Relaxed structures from a DFT study of the reaction B(CH3)3(g) → B(CH3)2* + CH3* (dissociative adsorption) at two neighbouring top atoms (bare Si and bare Si) on otherwise H-covered 4H-SiC(0001)

They can include metastable forms and reference structures, such as a clean host or a free molecule. Learned potentials proposed many of the starting structures, and made any amorphous part.

A slab (BC51H31Si48), relaxed in r2SCAN+rVV10 with the first 36 atoms held:
131
Lattice="10.6518 0 0 -5.3259 9.2247 0 0 0 27.5" pbc="T T F"
H 1.775 0 6
H 7.101 0 6
H -0.888 1.538 6
H 4.438 1.538 6
H 1.775 3.075 6
H 7.101 3.075 6
H -0.888 4.612 6
H 4.438 4.612 6
H -3.551 6.15 6
H 1.775 6.15 6
H -0.888 7.687 6
H 4.438 7.687 6
C 1.775 0 7.08
C 7.101 0 7.08
C -0.888 1.538 7.08
C 4.438 1.538 7.08
C 1.775 3.075 7.08
C 7.101 3.075 7.08
C -0.888 4.612 7.08
C 4.438 4.612 7.08
C -3.551 6.15 7.08
C 1.775 6.15 7.08
C -0.888 7.687 7.08
C 4.438 7.687 7.08
Si 3.551 0 7.707
Si 8.877 0 7.707
Si 0.888 1.538 7.707
Si 6.213 1.538 7.707
Si -1.775 3.075 7.707
Si 3.551 3.075 7.707
Si 0.888 4.612 7.707
Si 6.213 4.612 7.707
Si -1.775 6.15 7.707
Si 3.551 6.15 7.707
Si -4.438 7.687 7.707
Si 0.888 7.687 7.707
C 3.55 0.001 9.59
C 0.888 1.539 9.59
C 6.212 1.539 9.588
C -1.774 3.076 9.587
C 3.55 3.076 9.589
C 0.89 4.612 9.59
C 6.212 4.613 9.59
C -1.774 6.15 9.589
C 3.551 6.147 9.592
C -4.438 7.687 9.587
C 0.886 7.685 9.587
C 3.551 9.223 9.586
Si 0.001 0 10.22
Si 2.664 1.542 10.225
Si 7.99 1.538 10.216
Si 0.002 3.078 10.225
Si 5.322 3.076 10.227
Si -2.664 4.612 10.22
Si 2.662 4.61 10.233
Si 0.002 6.146 10.228
Si 5.326 6.152 10.225
Si -2.664 7.686 10.218
Si 2.661 7.684 10.219
Si 0.001 9.223 10.218
C 0.001 0.001 12.109
C 2.663 1.542 12.117
C 7.992 1.538 12.1
C 0.001 3.079 12.116
C 5.321 3.077 12.116
C -2.664 4.613 12.105
C 2.664 4.609 12.127
C 0.003 6.142 12.119
C 5.326 6.155 12.123
C -2.665 7.687 12.109
C 2.659 7.683 12.104
C 0.003 9.223 12.108
Si 3.553 0.001 12.714
Si 0.886 1.547 12.736
Si 6.219 1.541 12.726
Si -1.776 3.078 12.734
Si 6.215 4.612 12.741
Si -1.774 6.146 12.735
Si 3.545 6.15 12.746
Si -4.437 7.693 12.736
Si 0.887 7.681 12.74
Si 3.545 9.219 12.722
Si 3.546 3.077 12.78
Si 0.895 4.603 12.78
C 3.553 0 14.609
C 0.873 1.545 14.622
C 6.227 1.537 14.599
C -1.778 3.079 14.612
C 6.218 4.618 14.619
C -1.778 6.15 14.612
C 3.548 6.153 14.624
C 0.883 7.686 14.625
C 3.54 9.214 14.593
C 3.55 3.071 14.671
C 0.894 4.598 14.668
C -4.433 7.698 14.673
Si 1.775 0.039 15.087
Si 7.1 0 15.229
Si 4.466 1.539 15.23
Si 9.735 1.528 15.213
Si 7.102 3.075 15.234
Si -0.889 7.676 15.233
Si 4.413 7.692 15.247
Si -0.887 4.614 15.251
Si 4.443 4.62 15.255
Si -3.536 6.136 15.254
Si 1.772 6.143 15.26
Si 1.771 3.055 15.45
H 7.115 0.014 16.719
H 4.546 1.383 16.7
H 9.64 1.476 16.685
H 7.094 3.063 16.725
H -0.969 4.659 16.73
H 4.497 4.709 16.733
H -3.528 6.13 16.744
H -0.915 7.696 16.725
H 4.397 7.707 16.737
H 2.492 0.359 16.792
H 1.793 6.179 16.75
H 0.695 0.451 17.223
C 1.694 0.858 17.433
B 1.764 2.53 17.495
H 4.068 2.84 17.914
H -0.517 2.786 18.043
C 3.077 3.032 18.324
H 1.986 0.375 18.377
C 0.487 3.043 18.38
H 0.514 4.131 18.5
H 3.019 4.109 18.51
H 3.054 2.553 19.312
H 0.594 2.626 19.39

A slab (BC51H31Si48), relaxed in r2SCAN+rVV10 with the first 36 atoms held:
131
Lattice="10.6518 0 0 -5.3259 9.2247 0 0 0 27.5" pbc="T T F"
H 1.775 0 6
H 7.101 0 6
H -0.888 1.538 6
H 4.438 1.538 6
H 1.775 3.075 6
H 7.101 3.075 6
H -0.888 4.612 6
H 4.438 4.612 6
H -3.551 6.15 6
H 1.775 6.15 6
H -0.888 7.687 6
H 4.438 7.687 6
C 1.775 0 7.08
C 7.101 0 7.08
C -0.888 1.538 7.08
C 4.438 1.538 7.08
C 1.775 3.075 7.08
C 7.101 3.075 7.08
C -0.888 4.612 7.08
C 4.438 4.612 7.08
C -3.551 6.15 7.08
C 1.775 6.15 7.08
C -0.888 7.687 7.08
C 4.438 7.687 7.08
Si 3.551 0 7.707
Si 8.877 0 7.707
Si 0.888 1.538 7.707
Si 6.213 1.538 7.707
Si -1.775 3.075 7.707
Si 3.551 3.075 7.707
Si 0.888 4.612 7.707
Si 6.213 4.612 7.707
Si -1.775 6.15 7.707
Si 3.551 6.15 7.707
Si -4.438 7.687 7.707
Si 0.888 7.687 7.707
C 3.55 0.001 9.589
C 0.888 1.539 9.59
C 6.212 1.539 9.588
C -1.774 3.076 9.586
C 3.55 3.076 9.589
C 0.89 4.612 9.59
C 6.212 4.613 9.59
C -1.774 6.15 9.589
C 3.551 6.147 9.592
C -4.438 7.687 9.587
C 0.886 7.685 9.587
C 3.551 9.223 9.586
Si 0.001 -0.001 10.219
Si 2.664 1.542 10.224
Si 7.99 1.539 10.216
Si 0.002 3.078 10.225
Si 5.322 3.077 10.227
Si -2.664 4.613 10.22
Si 2.662 4.61 10.233
Si 0.002 6.146 10.229
Si 5.326 6.152 10.226
Si -2.664 7.686 10.219
Si 2.661 7.684 10.219
Si 0.001 9.223 10.218
C 0.001 0 12.108
C 2.664 1.542 12.116
C 7.993 1.538 12.099
C 0.001 3.08 12.115
C 5.321 3.077 12.116
C -2.664 4.613 12.106
C 2.663 4.608 12.127
C 0.003 6.142 12.119
C 5.327 6.155 12.123
C -2.664 7.687 12.11
C 2.658 7.682 12.104
C 0.002 9.223 12.109
Si 3.552 0.001 12.717
Si 0.886 1.547 12.733
Si 6.22 1.541 12.725
Si -1.776 3.078 12.734
Si 6.215 4.612 12.741
Si -1.774 6.146 12.736
Si 3.545 6.15 12.746
Si -4.437 7.694 12.737
Si 0.886 7.681 12.74
Si 3.545 9.219 12.72
Si 3.547 3.077 12.779
Si 0.895 4.603 12.78
C 3.55 0.001 14.614
C 0.874 1.546 14.615
C 6.228 1.537 14.597
C -1.777 3.079 14.614
C 6.218 4.618 14.621
C -1.778 6.15 14.613
C 3.548 6.152 14.624
C 0.883 7.686 14.626
C 3.54 9.213 14.591
C 3.55 3.071 14.669
C 0.894 4.598 14.668
C -4.433 7.699 14.674
Si 1.772 0.042 15.1
Si 7.101 0 15.228
Si 4.468 1.539 15.228
Si 9.737 1.526 15.208
Si 7.102 3.075 15.234
Si -0.889 7.676 15.234
Si 4.413 7.692 15.246
Si -0.887 4.614 15.253
Si 4.443 4.619 15.256
Si -3.537 6.136 15.255
Si 1.772 6.143 15.261
Si 1.771 3.054 15.447
H 7.116 0.016 16.718
H 4.557 1.388 16.697
H 9.656 1.461 16.681
H 7.092 3.061 16.725
H -0.965 4.658 16.732
H 4.493 4.704 16.735
H -3.528 6.13 16.745
H -0.913 7.695 16.726
H 4.397 7.71 16.737
H 2.599 0.395 16.834
H 1.792 6.178 16.751
H 0.749 0.424 17.079
C 1.726 0.836 17.39
B 1.757 2.514 17.49
H 4.058 2.826 17.921
H -0.527 2.77 18.03
C 3.065 3.01 18.329
H 1.897 0.328 18.351
C 0.478 3.008 18.377
H 0.511 4.092 18.526
H 3.003 4.085 18.525
H 3.041 2.522 19.313
H 0.575 2.565 19.378
